Relaxed crystal structures

LiBO2 (P21/c), relaxed in HSE06:
{"group": "P2_1/c", "cell": {"a": 5.69, "b": 4.352, "c": 6.6, "beta": 111.07}, "sites": [["Li", "4e", 0.4398, 0.2864, 0.3529], ["B", "4e", 0.1264, 0.8214, 0.2777], ["O", "4e", 0.0871, 0.1405, 0.2651], ["O", "4e", 0.3604, 0.7221, 0.3303]]}

Li2B4O7 (Pmn21), relaxed in r2SCAN:
{"group": "Pmn2_1", "cell": {"a": 10.798, "b": 4.521, "c": 4.279}, "sites": [["Li", "2a", 0, -0.0778, 0.07], ["Li", "2a", 0, 0.3537, 0.4961], ["B", "4b", 0.3733, 0.1675, 1.0593], ["B", "4b", 0.2478, 0.6708, 1.0315], ["O", "2a", 0, 0.7513, 0.4544], ["O", "4b", 0.3551, 0.8582, -0.0161], ["O", "4b", 0.3623, 0.2323, 0.3859], ["O", "4b", 0.219, 0.6293, 0.3852]]}

LiBO2 (Pca21), relaxed in r2SCAN:
{"group": "Pca2_1", "cell": {"a": 4.434, "b": 5.894, "c": 8.749}, "sites": [["B", "4a", 0.7807, 0.8752, 0], ["B", "4a", 0.3376, 0.3746, 0.2499], ["Li", "4a", 0.284, 0.6255, 0.9966], ["Li", "4a", 0.837, 0.126, 0.2455], ["O", "4a", 0.1013, 0.9212, 0.9609], ["O", "4a", 0.6877, 0.6694, 0.9162], ["O", "4a", 0.6578, 0.4209, 0.2097], ["O", "4a", 0.2388, 0.1702, 0.1659]]}
